Relaxed surfaces of Ga2AlO6Ir (P21/m)

Miller indices refer to the conventional cell with roughly a = 12.2 Å, b = 3.1 Å, c = 5.8 Å, beta = 103.1°. A slab's termination, or an adsorbate's site, needn't be the most stable one. Unless it was free, the lattice is the bulk crystal's, which may come from another functional.

A (20-1) slab (6 Al, 12 Ga, 6 Ir and 36 O atoms), relaxed in r2SCAN:
60
Lattice="3.0624 0 0 0 14.9274 0 0 0 27.1624" pbc="T T F"
O 2.297 6.386 7.166
O 0.766 14.12 7.396
Ga 0.766 5.548 7.688
O 0.766 8.924 7.884
Ga 2.297 13.287 7.907
O 2.297 1.471 7.995
O 2.297 11.479 8.004
O 0.766 3.803 8.116
Al 0.766 0.655 8.625
Ir 2.297 7.871 8.648
Al 2.297 3.001 8.925
Ir 0.766 10.588 8.992
O 0.766 6.594 9.398
O 2.297 14.491 9.562
O 0.766 2.04 9.962
O 2.297 9.512 9.963
O 2.297 4.355 10.24
O 0.766 12.273 10.218
Ga 0.766 5.256 10.675
Ga 2.297 13.095 10.786
Ga 0.766 1.842 11.79
Ga 2.297 9.579 11.831
O 2.297 2.626 12.447
O 0.766 10.46 12.385
O 0.766 5.319 12.544
O 2.297 7.844 12.462
O 0.766 0.161 12.572
O 2.297 12.823 12.629
Ir 2.297 4.325 13.588
Ir 0.766 7.111 13.574
Al 0.766 11.887 13.586
Al 2.297 14.477 13.577
O 0.766 13.54 14.534
O 2.297 6.117 14.619
O 2.297 11.275 14.59
O 0.766 3.592 14.701
O 0.766 8.81 14.715
O 2.297 0.976 14.778
Ga 0.766 1.857 15.331
Ga 2.297 9.594 15.373
Ga 0.766 13.269 16.376
Ga 2.297 6.18 16.487
O 0.766 7.081 16.922
O 2.297 14.09 16.945
O 0.766 1.924 17.199
O 2.297 9.396 17.2
O 0.766 11.873 17.601
O 2.297 4.842 17.764
Ir 2.297 0.848 18.17
Al 0.766 8.435 18.237
Ir 0.766 3.565 18.514
Al 2.297 10.781 18.537
O 2.297 7.633 19.047
O 0.766 9.965 19.168
O 0.766 14.884 19.159
O 2.297 2.512 19.278
Ga 0.766 13.076 19.256
Ga 2.297 5.888 19.474
O 2.297 12.243 19.766
O 0.766 5.05 19.996

A (100) slab (2 Al, 4 Ga, 2 Ir and 12 O atoms), relaxed in r2SCAN:
20
Lattice="3.0624 0 0 0 5.798 0 0 0 24.509" pbc="T T F"
O 2.297 2.405 7.203
O 2.297 4.806 7.209
Al 0.766 3.603 7.457
Ga 2.297 0.709 8.003
O 0.766 0.704 9.043
O 0.766 3.595 9.269
Ga 2.297 3.736 10.262
Ir 0.766 0.798 11.117
O 2.297 5.289 11.199
O 2.297 2.2 11.332
O 0.766 0.991 13.177
O 0.766 3.7 13.31
Ir 2.297 2.393 13.392
Ga 0.766 5.253 14.247
O 2.297 5.394 15.24
O 2.297 2.487 15.466
Ga 0.766 2.482 16.506
Al 2.297 5.386 17.052
O 0.766 0.786 17.306
O 0.766 4.183 17.3
